Relaxed structures from a DFT study of interstitial H near the interface of amorphous Al2O3 on amorphous SiO2

They can include metastable forms and reference structures, such as a clean host or a free molecule. Learned potentials proposed many of the starting structures, and made any amorphous part.

A periodic cell (Al52HO148Si35, charge -1), relaxed in r2SCAN:
236
Lattice="11 0 0 0 11 0 0 0 24.3453" pbc="T T T"
O 2.881 6.306 0.106
Al 2.414 8.201 0.072
Al 5.226 1.032 0.233
Si 7.17 7.364 0.249
Al 2.508 3.025 0.254
Si 8.902 5.049 0.438
O 4.234 8.578 0.365
O 1.128 1.95 0.523
Al 5.957 4.746 0.599
O 2.41 10.116 0.636
Al 1.019 0.173 0.779
O 4.002 2.223 0.75
Al 10.553 2.739 0.983
O 6.084 6.49 1.133
O 7.614 4.303 1.153
Al 9.87 7.64 1.288
O 8.122 8.199 1.31
O 9.476 1.531 1.526
Al 3.873 9.841 1.642
O 2.665 4.114 1.692
O 9.604 5.903 1.67
O 1.862 7.772 1.716
O 5.066 0.103 1.754
Al 2.445 6.027 1.923
O 5.412 4.169 2.155
O 0.14 3.715 2.31
Al 4.008 3.21 2.494
O 0.745 10.772 2.515
O 10.527 8.486 2.612
O 7.398 10.751 2.697
Al 8.424 1.148 2.811
Al 5.5 6.686 2.881
Al 1.301 9.035 2.859
Al 7.411 9.033 2.868
O 6.98 2.215 3.019
Al 7.116 4.017 2.976
O 5.815 8.384 2.957
Al 10.342 5.072 3.111
O 3.783 6.383 3.106
Al 5.854 0.808 3.22
O 3.104 9.709 3.211
O 1.374 5.602 3.366
H 10.486 1.935 3.603
Al 1.38 3.736 3.619
O 8.816 4.05 3.649
O 4.452 1.932 3.658
Al 0.556 0.817 3.891
O 6.504 5.589 3.932
O 1.8 2.015 3.998
O 9.919 6.312 4.225
O 8.4 8.518 4.198
O 3.097 3.977 4.254
Al 10.181 8.03 4.38
O 0.967 8.536 4.536
O 8.759 1.101 4.61
Al 2.989 5.761 4.647
Al 3.874 10.174 4.717
O 5.542 10.813 4.703
Al 9.539 2.728 4.853
O 0.005 3.898 4.913
Al 3.303 2.23 5.03
O 0.206 10.913 5.394
Al 9.153 5.329 5.458
O 2.978 0.431 5.609
Al 6.222 5.992 5.74
O 3.506 8.729 5.677
O 4.385 5.752 5.764
Al 1.802 8.256 6.014
Al 8.006 8.284 5.95
Al 9.498 0.287 6.086
O 8.551 3.73 6.072
O 7.97 6.415 6.112
O 1.948 6.512 6.078
Al 6.518 0.045 6.232
O 6.124 7.778 6.191
O 9.9 8.097 6.196
O 8.047 10.122 6.261
O 10.332 2 6.409
Al 1.539 0.089 6.59
O 3.588 2.937 6.662
O 6.762 1.647 6.753
Al 10.856 3.75 6.847
O 10.358 5.444 6.78
O 6.106 4.565 6.921
Al 4.716 8.505 6.91
Al 7.235 3.231 7.128
Al 4.344 4.56 7.192
O 5.523 10.037 7.235
O 1.608 9.471 7.392
O 1.48 4.072 7.541
Al 9.863 6.928 7.613
Al 1.721 5.806 7.724
O 1.456 1.348 7.804
O 9.823 0.059 7.885
Al 2.576 2.785 8.244
O 3.435 5.79 8.288
Al 10.712 1.531 8.381
O 8.745 8.252 8.391
O 10.162 3.216 8.489
O 0.498 6.948 8.46
O 3.983 8.741 8.55
O 8.792 5.842 8.807
O 7.411 3.441 8.944
O 4.275 3.6 8.945
Al 8.86 9.942 8.873
Al 2.403 9.358 9.032
Al 5.652 9.658 8.978
O 7.241 10.48 9.236
Al 9.02 4.179 9.38
Al 7.822 7.177 9.428
O 6.237 7.985 9.638
O 4.992 0.137 9.738
Al 5.854 3.685 9.791
O 1.958 2.725 9.95
O 2.412 10.8 10.044
O 10.898 1.062 10.149
Al 3.678 5.322 10.101
O 1.727 5.411 10.206
Al 0.686 6.856 10.226
O 1.885 8.195 10.339
O 5.585 5.305 10.375
Al 6.64 0.676 10.483
O 9.563 9.906 10.478
Al 1.619 1.229 10.829
O 8.293 1.214 10.873
O 9.808 4.213 10.938
Si 9.66 0.39 11.061
O 5.942 2.432 11.07
O 7.793 6.76 11.136
O 3.988 6.865 11.104
Al 4.01 10.791 11.147
Al 5.854 6.975 11.185
O 10.342 7.246 11.203
Al 1.501 3.938 11.297
Si 2.922 7.965 11.644
O 3.312 4.139 11.701
O 3.682 9.298 11.949
O 5.817 10.919 11.932
O 3.108 0.979 12.103
O 0.935 2.321 12.205
O 7.595 4.011 12.243
Si 9.068 7.065 12.15
Si 9.182 4.292 12.422
O 10.166 0.533 12.601
Si 6.445 2.973 12.575
O 0.903 4.9 12.666
O 1.995 7.344 12.796
O 6.023 7.767 12.763
O 9.256 5.757 13.09
O 8.6 8.271 13.122
Si 10.735 1.913 13.259
O 5.311 3.849 13.329
Si 3.705 4.021 13.289
O 9.707 3.13 13.387
Si 6.117 0.253 13.485
O 6.885 1.697 13.477
Si 1.642 5.957 13.595
Si 3.264 1.111 13.734
Si 7.094 8.416 13.767
O 3.114 2.692 14.037
O 3.086 5.304 14.071
O 6.912 10.019 14.11
O 4.692 0.519 14.201
O 2.179 0.209 14.507
O 0.066 1.594 14.8
O 0.68 6.399 14.8
O 7.047 7.711 15.226
Si 1.051 0.608 15.6
Si 10.958 6.523 16.218
O 0.32 10.317 16.195
O 10.294 7.987 16.445
O 9.786 5.424 16.461
O 1.735 1.401 16.803
Si 6.851 7.837 16.816
O 5.367 7.309 17.201
O 1.106 6.328 17.327
Si 10.676 9.315 17.284
O 7.087 9.414 17.258
O 8.124 1.194 17.602
O 7.767 6.723 17.555
O 1.659 3.801 17.709
Si 8.806 5.511 17.762
O 8.13 4.015 17.941
O 3.176 8.347 17.92
O 9.431 9.998 18.032
Si 7.939 10.587 18.048
Si 1.795 2.266 18.14
Si 1.832 5.288 18.3
O 3.396 5.723 18.298
Si 4.205 7.143 18.281
O 0.663 8.918 18.49
Si 7.966 2.524 18.594
O 3.229 2.024 18.856
O 9.699 6.031 19.016
Si 2.172 8.99 19.007
O 0.671 1.764 19.216
O 6.483 2.266 19.238
O 2.534 10.533 19.203
O 7.225 10.734 19.506
O 9.017 2.472 19.846
O 1.094 5.29 19.752
O 4.747 7.308 19.815
Si 3.254 0.785 19.903
Si 6.277 0.908 20.128
O 4.761 0.386 20.177
Si 10.636 5.765 20.317
O 2.373 8.142 20.371
Si 0.713 1.381 20.813
O 9.739 4.711 21.14
Si 3.713 7.528 21.059
O 10.873 0.074 21.229
O 2.304 1.195 21.175
Si 9.508 3.144 21.257
O 10.909 6.92 21.376
O 6.585 1.215 21.647
O 10.974 2.554 21.641
O 3.422 6.158 21.854
O 4.375 8.6 22.064
O 9.874 9.011 22.285
O 8.394 2.885 22.39
Si 10.087 10.573 22.585
Si 10.994 7.889 22.666
O 8.673 0.317 22.828
Si 7.612 1.531 22.835
O 1.519 8.335 22.948
O 2.525 4.006 23.195
Si 3.453 5.315 23.239
Si 5.081 9.133 23.395
O 6.529 8.382 23.546
O 5.065 10.712 23.456
O 4.979 4.857 23.568
O 8.068 6.179 23.896
O 10.918 10.694 23.934
O 10.517 7.309 24.095
O 6.737 1.784 24.162
O 9.944 3.994 24.247

A periodic cell (Al52HO148Si35, charge -1), relaxed in r2SCAN:
236
Lattice="11 0 0 0 11 0 0 0 24.3453" pbc="T T T"
Al 5.356 1.109 0.073
Al 2.447 2.902 0.109
O 0.891 2.058 0.157
O 3.8 9.049 0.22
O 3.062 6.196 0.324
Si 7.011 7.525 0.269
Si 8.763 5.243 0.398
O 4.117 2.287 0.466
Al 5.858 4.904 0.619
Al 10.445 2.942 0.695
O 2.226 10.863 0.81
Al 0.498 0.559 1.112
O 7.523 4.448 1.142
O 5.963 6.632 1.186
Al 9.832 7.769 1.218
O 8.062 8.364 1.23
O 9.722 1.443 1.335
O 1.725 8.326 1.537
O 9.495 6.056 1.623
Al 3.693 10.255 1.592
O 5.137 0.262 1.667
O 2.498 3.55 1.762
Al 2.357 6.663 1.823
O 5.33 4.2 2.128
Al 4.079 3.009 2.194
O 10.873 3.69 2.168
Al 8.539 1.286 2.624
O 10.439 8.644 2.567
O 1.201 5.75 2.737
O 7.48 10.884 2.711
O 0.477 0.054 2.831
Al 7.418 9.15 2.81
Al 5.386 6.891 2.917
Al 1.166 9.392 2.913
O 7.066 2.319 2.954
Al 7.08 4.17 2.967
Al 10.381 5.192 3.014
O 5.808 8.555 2.956
Al 5.917 0.912 3.187
Al 1.415 3.845 3.183
O 3.634 6.684 3.166
O 3.032 9.96 3.18
O 4.391 1.983 3.604
O 8.684 4.41 3.693
O 1.592 2.147 3.944
O 6.329 5.711 3.92
O 8.354 8.46 4.102
O 9.355 1.285 4.166
Al 0.169 1.181 4.328
O 2.886 4.155 4.279
H 0.232 4.36 4.337
O 10.036 6.39 4.256
Al 10.163 8.086 4.289
O 0.944 8.607 4.49
O 5.559 10.884 4.649
Al 3.051 5.833 4.664
Al 3.853 10.361 4.659
Al 3.101 2.404 4.917
Al 9.132 5.195 5.264
O 2.945 0.563 5.593
O 3.576 8.845 5.569
O 0.171 10.856 5.632
Al 9.046 2.032 5.748
O 10.801 2.499 5.739
Al 6.189 5.974 5.731
O 4.379 5.778 5.805
Al 7.895 8.187 5.796
Al 1.889 8.335 5.901
O 1.962 6.589 6
Al 6.583 0.016 6.136
O 8.012 6.361 6.06
O 6.986 1.705 6.234
O 8.541 3.678 6.218
O 6.118 7.755 6.176
O 9.838 8.29 6.204
O 7.989 9.957 6.181
Al 1.598 0.112 6.63
O 3.495 2.974 6.633
O 10.386 5.356 6.604
Al 9.727 10.238 6.623
Al 4.744 8.603 6.841
O 6.05 4.554 6.935
Al 10.862 3.702 6.972
O 9.304 0.965 7.122
Al 7.125 3.213 7.121
Al 4.277 4.551 7.194
O 5.6 10.103 7.235
O 1.742 9.446 7.335
Al 9.784 6.776 7.528
O 1.447 4.113 7.617
Al 1.714 5.84 7.625
O 1.316 1.324 7.846
Al 2.471 2.762 8.244
O 3.394 5.786 8.27
O 10.282 10.241 8.345
O 0.422 6.841 8.394
Al 10.535 1.162 8.452
O 10.138 2.979 8.458
O 8.788 8.001 8.536
O 4.051 8.746 8.497
O 8.701 5.556 8.689
O 7.296 3.203 8.922
O 4.211 3.562 8.943
Al 2.453 9.336 8.99
Al 5.751 9.573 8.968
Al 8.967 3.926 9.346
Al 8.988 9.565 9.321
Al 7.739 6.875 9.356
O 7.371 10.297 9.36
O 6.234 7.839 9.559
O 5.095 0.074 9.717
Al 5.773 3.568 9.822
O 1.923 2.677 9.969
O 2.461 10.795 9.984
Al 3.642 5.268 10.063
O 1.723 5.371 10.232
Al 0.67 6.795 10.156
O 1.884 8.14 10.244
O 10.845 0.923 10.281
O 5.588 5.225 10.328
Al 6.696 0.568 10.531
Al 1.602 1.175 10.835
O 9.749 4.081 10.901
O 8.301 1.169 10.977
O 3.982 6.801 11.044
O 9.479 9.787 10.962
O 5.908 2.352 11.118
O 7.776 6.636 11.094
Al 5.834 6.899 11.137
O 10.318 7.172 11.128
Al 4.035 10.763 11.099
Si 9.643 0.336 11.298
Al 1.509 3.893 11.309
Si 2.915 7.909 11.563
O 3.325 4.085 11.695
O 3.682 9.243 11.841
O 5.803 10.855 11.949
O 3.099 0.908 12.089
Si 9.052 6.997 12.094
O 0.948 2.296 12.229
O 7.577 3.933 12.263
Si 9.161 4.229 12.398
Si 6.426 2.904 12.611
O 0.9 4.854 12.672
O 1.995 7.303 12.724
O 5.99 7.726 12.682
O 10.167 0.572 12.813
O 9.27 5.701 13.033
O 8.562 8.168 13.094
Si 3.707 3.982 13.285
Si 10.79 1.974 13.353
O 9.715 3.145 13.428
O 5.312 3.815 13.353
Si 6.092 0.176 13.506
O 6.849 1.627 13.522
Si 1.649 5.936 13.563
Si 3.251 1.057 13.719
Si 7.056 8.329 13.716
O 3.128 2.642 14.023
O 3.087 5.275 14.049
O 6.892 9.928 14.097
O 4.658 0.431 14.208
O 2.139 0.188 14.493
O 0.715 6.432 14.767
O 0.198 1.778 14.898
O 6.949 7.569 15.142
Si 1.074 0.642 15.627
O 0.204 10.396 16.121
Si 0.019 6.507 16.201
O 9.829 5.416 16.39
O 10.411 7.982 16.491
Si 6.85 7.769 16.734
O 1.838 1.277 16.881
O 7.16 9.361 17.038
O 5.394 7.294 17.25
O 1.167 6.232 17.287
Si 10.715 9.365 17.265
O 8.136 1.152 17.527
O 7.792 6.673 17.46
Si 8.838 5.475 17.682
O 1.735 3.705 17.806
O 8.162 3.975 17.867
O 3.221 8.36 17.94
Si 7.932 10.523 17.904
O 9.428 9.952 18.027
Si 1.929 2.165 18.208
Si 1.885 5.233 18.309
O 3.436 5.698 18.297
Si 4.223 7.132 18.323
O 0.785 9.169 18.446
Si 8.089 2.478 18.538
O 3.393 1.955 18.872
O 9.732 6.024 18.925
Si 2.258 9.037 19.047
O 0.862 1.602 19.316
O 7.085 10.575 19.277
O 6.732 2.203 19.409
O 2.813 10.478 19.467
O 9.286 2.47 19.647
O 1.118 5.31 19.743
O 4.713 7.278 19.871
Si 3.442 0.836 20.05
Si 6.487 0.779 20.176
Si 10.645 5.792 20.247
O 2.299 8.05 20.325
O 4.937 0.59 20.48
Si 0.916 1.415 20.946
Si 9.601 3.147 21.104
O 9.761 4.723 21.053
Si 3.647 7.544 21.091
O 2.512 1.366 21.289
O 10.832 6.988 21.285
O 0.278 0.075 21.573
O 7.186 0.636 21.598
O 0.046 2.6 21.596
O 3.364 6.253 21.983
O 4.268 8.754 21.956
O 8.391 2.843 22.118
O 9.84 9.113 22.279
Si 10.932 7.918 22.592
Si 7.874 1.464 22.783
Si 10.33 10.551 22.786
O 1.429 8.487 22.853
O 9.177 0.591 23.155
O 2.51 4.069 23.206
Si 3.461 5.359 23.342
Si 4.85 9.318 23.327
O 5.017 10.891 23.266
O 5.021 4.893 23.503
O 6.246 8.524 23.649
O 7.891 6.358 23.877
O 6.925 1.74 24.043
O 10.457 7.335 24.018
O 9.701 4.17 24.061
O 0.08 10.287 24.235
Al 1.85 9.264 24.34

A periodic cell (Al52HO148Si35, net moment 1 μB), relaxed in r2SCAN:
236
Lattice="11 0 0 0 11 0 0 0 24.3453" pbc="T T T"
Al 2.389 8.549 0.02
Al 5.328 0.972 0.13
Al 2.52 2.91 0.081
O 2.857 6.282 0.142
Si 7.18 7.45 0.132
O 1.067 1.955 0.335
O 4.216 8.633 0.25
Si 8.944 5.198 0.408
O 4.094 2.185 0.483
Al 6.021 4.834 0.515
O 2.525 10.305 0.622
Al 1.01 0.209 0.731
Al 10.538 2.839 0.786
O 9.402 1.602 1.041
O 7.675 4.384 1.111
O 6.129 6.574 1.071
Al 9.867 7.78 1.242
O 8.108 8.368 1.15
O 1.856 8.039 1.649
O 5.141 0.189 1.734
O 2.62 3.735 1.686
O 9.501 6.066 1.703
Al 4.055 9.794 1.711
Al 2.348 6.343 1.82
O 5.436 4.174 2.022
Al 4.164 3.016 2.135
Al 8.453 1.343 2.421
O 10.905 3.594 2.355
O 0.683 10.902 2.474
O 5.645 8.616 2.636
O 10.513 8.604 2.592
Al 5.437 6.851 2.745
Al 7.34 9.177 2.689
O 7.481 10.908 2.733
O 1.182 5.586 2.901
Al 1.294 9.211 2.905
Al 7.104 4.176 2.96
Al 10.332 5.188 3.04
O 3.722 6.478 2.987
O 7.058 2.336 3.062
Al 1.526 3.754 3.127
Al 5.892 0.908 3.247
O 3.087 9.812 3.196
O 4.418 2.044 3.575
Al 0.284 0.986 3.792
O 9.609 1.549 3.757
O 8.755 4.308 3.775
O 6.361 5.742 3.83
O 1.606 2.112 3.898
O 8.213 8.409 3.965
O 2.882 4.115 4.274
O 10.104 6.38 4.313
Al 10.128 8.133 4.298
Al 3.087 5.821 4.56
O 0.927 8.687 4.579
Al 3.789 10.285 4.725
O 5.471 10.863 4.659
Al 3.178 2.417 4.92
Al 9.342 2.809 4.991
O 10.837 3.717 5.29
H 1.911 6.629 5.339
O 0.129 0.147 5.392
O 2.969 0.644 5.523
Al 9.145 5.395 5.456
Al 6.171 6.086 5.689
Al 7.833 8.349 5.729
O 3.46 8.829 5.688
O 4.336 5.865 5.754
O 7.922 6.528 5.951
O 9.716 8.71 5.963
O 6.034 7.875 6.135
Al 1.759 8.342 6.113
O 7.822 10.182 6.059
Al 6.359 0.115 6.236
O 8.422 3.811 6.154
O 9.564 1.464 6.335
Al 9.568 10.518 6.272
Al 1.547 0.345 6.492
O 6.589 1.769 6.512
O 3.526 3.067 6.633
O 10.289 5.702 6.834
O 6.061 4.684 6.888
Al 4.64 8.585 6.947
Al 10.992 4.099 7
Al 7.072 3.28 7.119
Al 4.319 4.676 7.19
O 1.588 9.826 7.262
O 5.44 10.126 7.317
O 1.195 1.675 7.572
O 1.575 4.384 7.675
O 1.693 7.547 7.694
O 9.866 10.76 8.031
Al 2.531 2.913 8.184
Al 9.805 6.64 8.187
Al 10.512 1.453 8.278
O 10.067 3.204 8.323
O 3.699 5.92 8.341
Al 1.843 5.967 8.462
O 8.828 8.091 8.614
O 3.952 8.788 8.612
O 8.455 5.642 8.849
Al 2.187 9.044 8.818
O 7.273 3.254 8.927
O 4.312 3.635 9
Al 5.606 9.629 9.071
Al 8.869 9.788 9.132
O 0.129 6.274 9.225
O 7.24 10.399 9.242
Al 8.862 3.989 9.401
Al 7.649 7.064 9.506
O 6.156 7.948 9.732
O 2.015 2.642 9.871
Al 5.838 3.548 9.942
O 2.168 10.638 9.851
O 5.024 0.079 9.982
O 10.815 1.133 10.067
Al 3.963 5.348 10.064
O 2.121 5.313 10.151
O 5.767 5.236 10.48
O 1.891 7.95 10.453
Al 6.718 0.578 10.582
Al 1.491 1.185 10.704
O 8.32 1.38 10.665
O 9.517 9.98 10.713
Al 0.67 6.575 10.867
Al 3.622 10.649 10.876
O 9.565 4.194 10.967
Si 9.611 0.526 11.075
Al 1.749 3.877 11.219
O 4.106 6.768 11.234
O 7.822 6.891 11.242
O 5.927 2.335 11.27
Al 5.919 6.971 11.396
O 10.4 7.476 11.593
Si 3.018 7.892 11.678
O 3.421 3.95 11.814
O 3.783 9.254 11.834
O 2.825 0.796 11.959
O 6.613 10.603 12.006
O 0.931 2.481 12.105
O 0.961 5.278 12.255
Si 9.041 7.188 12.342
O 7.514 3.94 12.524
Si 9.069 4.331 12.5
O 10.13 0.761 12.587
Si 6.399 2.853 12.806
O 2.234 7.376 13.001
O 6.007 7.645 13.012
Si 10.81 2.079 13.247
O 9.171 5.791 13.153
O 8.534 8.332 13.346
Si 3.669 3.795 13.407
Si 6.255 0.067 13.476
O 9.848 3.325 13.478
Si 3.192 0.862 13.572
O 5.261 3.699 13.597
Si 1.658 5.968 13.589
O 4.665 0.297 13.72
O 6.878 1.579 13.677
O 3.066 2.411 14.011
Si 7.046 8.352 14.021
O 2.868 5.017 14.129
O 2.172 10.964 14.439
O 6.732 9.9 14.469
O 0.28 1.677 14.725
O 0.582 6.259 14.728
O 7.14 7.572 15.431
Si 1.089 0.528 15.516
O 0.133 10.373 16.075
Si 10.951 6.429 16.204
O 10.41 7.935 16.434
O 9.716 5.415 16.474
O 1.876 1.189 16.745
Si 6.849 7.724 17
O 5.373 7.109 17.245
Si 10.671 9.323 17.216
O 1.116 6.109 17.264
O 7.001 9.304 17.465
O 8.137 1.093 17.654
O 1.585 3.574 17.717
Si 8.837 5.449 17.846
O 7.775 6.656 17.789
O 3.096 8.056 17.809
O 8.218 3.931 18.006
O 9.398 9.865 18.027
Si 1.836 2.037 18.1
Si 7.927 10.496 18.142
O 3.402 5.47 18.249
Si 1.827 5.073 18.263
Si 4.161 6.914 18.255
O 0.755 9.1 18.379
Si 8.028 2.437 18.633
O 3.254 1.905 18.876
Si 2.252 8.909 18.878
O 2.949 10.339 19.035
O 0.719 1.396 19.117
O 9.802 5.947 19.055
O 6.544 2.241 19.282
O 7.3 10.717 19.637
O 1.154 5.14 19.745
O 4.65 7.171 19.791
Si 3.374 0.632 19.878
O 9.084 2.336 19.886
Si 6.379 0.927 20.237
Si 10.718 5.621 20.349
O 2.301 8.109 20.29
O 4.863 0.438 20.363
Si 0.762 1.17 20.74
Si 3.629 7.511 21.011
O 2.32 0.854 21.112
O 9.781 4.577 21.153
O 10.782 0.027 21.302
Si 9.687 2.995 21.252
O 0.227 2.513 21.454
O 0.035 6.729 21.452
O 6.755 1.347 21.718
O 3.343 6.202 21.888
O 4.314 8.649 21.936
O 9.903 8.848 22.242
O 8.812 2.599 22.55
Si 10.066 10.398 22.628
Si 0.059 7.784 22.66
O 8.601 0.007 22.93
Si 7.79 1.402 22.941
O 1.548 8.367 22.894
O 2.533 4.022 23.15
Si 3.431 5.348 23.249
Si 5.063 9.136 23.252
O 5.156 10.705 23.337
O 6.49 8.357 23.379
O 4.981 4.922 23.534
O 8.088 6.262 23.822
O 10.928 10.476 23.98
O 10.607 7.278 24.134
O 6.881 1.7 24.246
O 10.065 4.247 24.202

A periodic cell (Al52HO148Si35, net moment 1 μB), relaxed in r2SCAN:
236
Lattice="11 0 0 0 11 0 0 0 24.3453" pbc="T T T"
Al 5.418 1.04 0.084
Al 2.518 2.848 0.055
O 0.951 2.033 0.171
O 3.858 8.957 0.226
O 3.072 6.102 0.327
Si 7.03 7.485 0.256
O 4.172 2.227 0.439
Si 8.79 5.208 0.381
Al 5.9 4.87 0.605
Al 10.502 2.905 0.726
O 2.292 10.78 0.746
Al 0.568 0.473 0.987
O 7.563 4.404 1.137
O 5.99 6.593 1.187
Al 9.839 7.756 1.183
O 8.075 8.344 1.215
O 9.768 1.396 1.297
O 1.758 8.221 1.511
O 9.494 6.046 1.612
Al 3.746 10.189 1.581
O 5.172 0.23 1.698
O 2.567 3.515 1.719
Al 2.372 6.559 1.825
Al 4.146 2.941 2.145
O 5.37 4.155 2.111
O 10.882 3.635 2.254
Al 8.576 1.276 2.585
O 10.474 8.541 2.571
O 0.525 10.905 2.685
O 1.192 5.654 2.774
Al 7.426 9.124 2.804
O 7.539 10.866 2.757
Al 5.388 6.855 2.915
O 5.814 8.523 2.937
Al 1.21 9.253 2.879
O 7.115 2.297 3
Al 7.097 4.154 2.976
Al 10.335 5.195 2.966
Al 1.491 3.783 3.102
Al 5.946 0.889 3.223
O 3.627 6.623 3.177
O 3.046 9.905 3.165
O 4.41 1.987 3.607
O 8.727 4.425 3.681
O 1.603 2.086 3.896
O 6.334 5.675 3.921
Al 0.287 0.961 4.074
O 9.544 1.402 4.06
O 8.369 8.419 4.089
O 2.801 4.139 4.32
O 10.133 6.317 4.299
Al 10.169 8.037 4.307
O 0.946 8.589 4.502
H 0.185 3.945 4.641
Al 3.027 5.819 4.711
Al 3.852 10.334 4.658
O 5.554 10.855 4.653
Al 3.117 2.397 4.935
Al 9.081 5.231 5.301
O 2.957 0.57 5.577
Al 9.296 2.264 5.578
O 3.546 8.848 5.599
O 0.208 10.921 5.553
O 10.914 2.974 5.678
Al 6.18 5.978 5.744
O 4.372 5.75 5.806
Al 7.863 8.233 5.791
Al 1.863 8.359 5.945
O 7.981 6.411 6.03
O 8.403 3.677 6.1
O 1.969 6.613 6.075
O 6.083 7.765 6.145
O 7.965 10.031 6.133
Al 6.508 0.046 6.196
O 9.828 8.345 6.189
O 6.627 1.709 6.485
Al 9.691 10.356 6.53
Al 1.602 0.168 6.623
O 3.465 3.007 6.643
O 10.298 5.433 6.663
O 9.395 1.147 6.902
Al 4.713 8.573 6.874
O 6.067 4.614 6.992
Al 10.916 3.895 7.149
Al 7.085 3.204 7.152
Al 4.301 4.564 7.234
O 5.583 10.048 7.255
O 1.694 9.512 7.35
Al 9.796 6.874 7.578
O 1.503 4.236 7.724
O 1.268 1.43 7.779
Al 1.817 5.95 7.767
Al 2.497 2.812 8.265
O 3.501 5.862 8.319
O 10.165 10.398 8.264
Al 10.502 1.254 8.414
O 0.439 6.928 8.427
O 10.088 3.059 8.467
O 8.767 8.079 8.529
O 3.997 8.76 8.516
O 8.703 5.639 8.726
O 4.215 3.583 8.945
O 7.301 3.277 8.958
Al 2.424 9.389 9.013
Al 5.711 9.603 8.991
Al 8.942 9.656 9.287
O 7.329 10.357 9.344
Al 8.926 4.007 9.398
Al 7.732 6.951 9.383
O 6.213 7.886 9.579
O 5.06 0.113 9.719
Al 5.769 3.615 9.841
O 1.905 2.724 9.965
O 2.431 10.859 9.975
Al 3.664 5.332 10.122
O 10.831 0.994 10.239
O 1.734 5.443 10.211
Al 0.662 6.862 10.209
O 1.869 8.205 10.281
O 5.571 5.264 10.374
Al 6.667 0.625 10.527
Al 1.581 1.231 10.842
O 8.287 1.222 10.934
O 9.758 4.142 10.924
O 9.49 9.85 10.907
O 5.896 2.39 11.124
O 7.758 6.692 11.115
O 3.977 6.869 11.084
O 10.292 7.226 11.145
Al 4.02 10.822 11.111
Al 5.83 6.948 11.174
Si 9.633 0.399 11.261
Al 1.496 3.946 11.301
Si 2.906 7.975 11.6
O 3.311 4.139 11.692
O 3.659 9.316 11.869
O 5.799 10.897 11.949
O 3.086 0.978 12.076
Si 9.033 7.052 12.12
O 0.928 2.349 12.226
O 7.579 3.965 12.259
Si 9.159 4.281 12.424
Si 6.422 2.943 12.618
O 0.887 4.925 12.642
O 1.975 7.36 12.745
O 5.979 7.777 12.712
O 10.147 0.625 12.777
O 9.245 5.755 13.056
O 8.551 8.24 13.098
O 5.301 3.852 13.349
Si 3.696 4.023 13.289
Si 10.775 2.01 13.356
Si 6.082 0.22 13.512
O 6.851 1.665 13.52
O 9.719 3.199 13.452
Si 1.636 5.98 13.568
Si 3.234 1.104 13.712
Si 7.05 8.379 13.743
O 3.103 2.688 14.02
O 3.074 5.317 14.044
O 6.867 9.973 14.125
O 4.645 0.491 14.198
O 2.122 0.207 14.449
O 0.693 6.441 14.772
O 0.175 1.768 14.895
O 6.979 7.593 15.154
Si 1.061 0.623 15.604
O 0.207 10.362 16.089
Si 0.005 6.491 16.211
O 9.824 5.389 16.394
O 10.386 7.96 16.502
Si 6.861 7.755 16.75
O 1.843 1.236 16.857
O 7.157 9.342 17.081
O 5.4 7.264 17.233
O 1.163 6.21 17.287
Si 10.715 9.35 17.252
O 8.117 1.137 17.536
O 7.795 6.65 17.473
O 1.765 3.673 17.747
Si 8.838 5.447 17.69
O 8.169 3.948 17.891
O 3.226 8.326 17.922
Si 7.94 10.51 17.925
O 9.444 9.959 18.021
Si 1.945 2.138 18.173
Si 1.897 5.192 18.278
O 3.444 5.667 18.278
Si 4.229 7.1 18.302
O 0.789 9.143 18.426
Si 8.076 2.452 18.553
O 3.402 1.918 18.849
O 9.74 5.987 18.931
Si 2.26 9.002 19.024
O 0.866 1.601 19.285
O 7.132 10.564 19.323
O 6.714 2.188 19.423
O 2.809 10.444 19.449
O 9.261 2.405 19.68
O 1.131 5.224 19.717
O 4.721 7.248 19.853
Si 3.448 0.798 20.024
Si 6.484 0.764 20.19
Si 10.666 5.716 20.23
O 2.305 8.015 20.308
O 4.935 0.537 20.47
Si 0.924 1.374 20.905
Si 9.612 3.089 21.121
O 9.773 4.662 21.051
Si 3.656 7.513 21.067
O 2.515 1.326 21.266
O 10.888 6.889 21.286
O 0.286 0.013 21.497
O 7.143 0.653 21.634
O 0.058 2.534 21.605
O 4.271 8.724 21.943
O 3.394 6.227 21.98
O 8.443 2.802 22.194
O 9.887 9.022 22.227
Si 10.974 7.834 22.57
Si 10.357 10.471 22.708
Si 7.91 1.409 22.81
O 1.478 8.379 22.842
O 9.193 0.483 23.116
O 2.561 4.013 23.161
Si 3.497 5.314 23.317
Si 4.881 9.257 23.309
O 5.045 10.829 23.293
O 5.058 4.856 23.493
O 6.279 8.463 23.61
O 7.91 6.312 23.868
O 10.475 7.282 24.006
O 7.002 1.654 24.114
O 9.788 4.153 24.106
O 0.129 10.216 24.154
Al 1.928 9.16 24.307
